Relaxed structures: I41/amd Sn(110) on I4/mmm Ca4As2O(001)

8 cells of Sn(110) on 5 of Ca4As2O(001), with [001] along [1-10]; the film is strained by +0.6% and −3.0% in the plane and +1.2% along its normal. The learned potential PET-MAD placed the film on the substrate, for up to three pairs of terminations. DFT then relaxed up to 6 Å on each side of the interface, with the rest of the substrate held and the rest of the film rigid, and the same atoms of each slab alone.

The interface (As30Ca60O15Sn48), relaxed in r2SCAN+rVV10:
153
Lattice="4.5304 4.5304 0 -13.591 9.0607 0 0 0 48" pbc="T T F"
Ca 0.002 0.004 7.192
Ca -4.529 4.535 7.192
Ca 0.001 4.535 7.192
Ca -9.059 9.065 7.192
Ca -4.529 9.065 7.192
As -2.268 2.263 7.598
As 2.263 2.263 7.598
As -6.798 6.793 7.598
As -2.267 6.793 7.598
As -6.798 11.324 7.598
Ca -0.003 2.265 9.712
O -4.531 4.529 9.662
Ca -2.268 4.53 9.71
O -0.001 4.529 9.662
Ca 2.263 4.53 9.71
O 4.53 4.529 9.662
Ca -9.063 6.795 9.712
Ca -4.533 6.795 9.712
Ca -0.003 6.795 9.712
Ca -11.329 9.061 9.71
O -9.061 9.06 9.662
Ca -6.798 9.061 9.71
O -4.531 9.06 9.662
Ca -2.268 9.061 9.71
Ca -9.063 11.326 9.712
As -2.265 2.265 11.81
As 2.265 2.265 11.81
As -6.795 6.795 11.81
As -2.265 6.795 11.81
As -6.795 11.326 11.81
Ca 0 0 12.339
Ca -4.53 4.53 12.339
Ca 0 4.53 12.339
Ca -9.061 9.061 12.339
Ca -4.53 9.061 12.339
Ca -2.265 2.265 14.755
Ca 2.265 2.265 14.755
Ca -6.795 6.795 14.755
Ca -2.265 6.795 14.755
Ca -6.795 11.326 14.755
As 0 0 15.284
As -4.53 4.53 15.284
As 0 4.53 15.284
As -9.061 9.061 15.284
As -4.53 9.061 15.284
O -2.265 2.265 17.387
Ca 0 2.265 17.387
O 2.265 2.265 17.387
Ca -6.795 4.53 17.387
Ca -2.265 4.53 17.387
Ca 2.265 4.53 17.387
Ca -9.061 6.795 17.387
O -6.795 6.795 17.387
Ca -4.53 6.795 17.387
O -2.265 6.795 17.387
Ca 0 6.796 17.387
Ca -11.326 9.061 17.387
Ca -6.795 9.061 17.387
Ca -9.061 11.326 17.387
O -6.795 11.326 17.387
As 0 0 19.489
As -4.53 4.53 19.489
As 0 4.53 19.489
As -9.061 9.061 19.489
As -4.53 9.061 19.489
Ca -2.265 2.265 20.018
Ca 2.265 2.265 20.018
Ca -6.795 6.795 20.018
Ca -2.265 6.795 20.018
Ca -6.795 11.326 20.018
Ca 0 0 22.434
Ca -4.53 4.53 22.434
Ca 0 4.53 22.434
Ca -9.061 9.061 22.434
Ca -4.53 9.061 22.434
As -2.265 2.265 22.963
As 2.265 2.265 22.963
As -6.795 6.795 22.963
As -2.265 6.795 22.963
As -6.795 11.326 22.963
O -4.535 4.53 24.809
O 0.005 0.007 25.049
Ca -0.003 2.277 25.024
O -0.011 4.531 25.045
Ca 2.255 4.538 25.036
Ca -9.058 6.781 25.028
Ca -6.783 9.048 25.05
Ca -2.241 9.027 25.034
Ca -11.332 9.072 25.041
O -4.523 9.058 25.035
Ca -9.066 11.331 25.047
Ca -2.301 4.56 25.056
Ca -4.502 6.77 25.067
Ca -0.032 6.817 25.05
O -9.069 9.056 25.092
As -2.275 2.277 27.072
As 2.29 2.293 27.14
As -6.804 6.785 27.064
As -2.259 6.794 27.154
As -6.816 11.319 27.161
Ca -0.075 4.532 27.647
Ca -9.109 9.06 27.648
Ca 4.51 4.538 27.684
Ca -4.41 9.032 27.704
Ca -4.659 4.449 28.166
Sn -2.697 1.994 29.796
Sn -6.349 7.156 29.767
Sn -6.822 10.49 29.911
Sn 2.367 3.365 30.01
Sn 0.483 1.169 30.613
Sn -1.143 4.769 30.648
Sn -2.911 8.71 30.553
Sn -9.157 7.998 30.68
Sn -8.772 11.931 31.888
Sn -3.124 6.202 32.273
Sn -5.178 4.107 32.393
Sn -10.835 9.65 32.542
Sn -4.63 10.06 32.516
Sn 1.089 4.694 32.635
Sn -1.196 2.299 32.676
Sn -6.958 8.079 32.743
Sn -6.461 5.719 34.507
Sn -0.092 6.58 34.527
Sn 1.512 2.417 34.567
Sn -2.295 4.396 34.607
Sn 3.869 4.543 34.59
Sn -10.415 7.472 34.571
Sn -8.072 9.951 34.636
Sn -4.097 7.969 34.651
Sn -0.339 3.45 36.691
Sn -4.303 5.149 36.691
Sn 1.926 5.716 36.691
Sn -8.267 6.848 36.691
Sn -2.038 7.415 36.691
Sn -12.231 8.547 36.691
Sn -6.002 9.113 36.691
Sn -9.966 10.812 36.691
Sn 0.499 1.46 38.833
Sn -3.465 3.158 38.833
Sn 2.765 3.725 38.833
Sn -1.199 5.424 38.833
Sn -5.163 7.122 38.833
Sn -9.128 8.821 38.833
Sn -2.898 9.388 38.833
Sn -6.862 11.086 38.833
Sn -1.48 2.318 40.863
Sn -5.444 4.017 40.863
Sn 0.786 4.583 40.863
Sn -3.178 6.282 40.863
Sn -7.142 7.981 40.863
Sn -11.107 9.68 40.863
Sn -4.877 10.246 40.863
Sn -8.841 11.945 40.863

The strained slab of I41/amd Sn(110) alone (Sn48), relaxed in r2SCAN+rVV10:
48
Lattice="4.5304 4.5304 0 -13.591 9.0607 0 0 0 24" pbc="T T F"
Sn 0.36 0.812 6.745
Sn -3.604 2.512 6.746
Sn 2.625 3.076 6.746
Sn -1.338 4.777 6.746
Sn -5.301 6.477 6.745
Sn -9.268 8.172 6.746
Sn -3.036 8.743 6.745
Sn -7.003 10.438 6.745
Sn -1.268 2.326 8.705
Sn -5.231 4.027 8.705
Sn 0.998 4.592 8.705
Sn -2.965 6.292 8.705
Sn -6.934 7.986 8.705
Sn -10.896 9.687 8.705
Sn -4.669 10.251 8.705
Sn -8.631 11.952 8.704
Sn 1.453 2.282 10.926
Sn -2.512 3.98 10.926
Sn 3.718 4.547 10.926
Sn -6.473 5.683 10.926
Sn -0.247 6.245 10.926
Sn -10.439 7.379 10.926
Sn -4.208 7.948 10.926
Sn -8.174 9.645 10.926
Sn -0.306 3.576 13.014
Sn -4.27 5.275 13.014
Sn 1.959 5.841 13.014
Sn -8.234 6.973 13.014
Sn -2.005 7.54 13.014
Sn -12.198 8.672 13.014
Sn -5.969 9.239 13.014
Sn -9.933 10.938 13.014
Sn 0.532 1.585 15.156
Sn -3.432 3.284 15.156
Sn 2.797 3.85 15.156
Sn -7.396 4.983 15.156
Sn -1.167 5.549 15.156
Sn -5.131 7.248 15.156
Sn -9.095 8.947 15.156
Sn -6.83 11.212 15.156
Sn -1.447 2.443 17.186
Sn -5.411 4.142 17.186
Sn 0.818 4.708 17.186
Sn -3.146 6.407 17.186
Sn -7.11 8.106 17.186
Sn -11.074 9.805 17.186
Sn -4.845 10.371 17.186
Sn -8.809 12.07 17.186
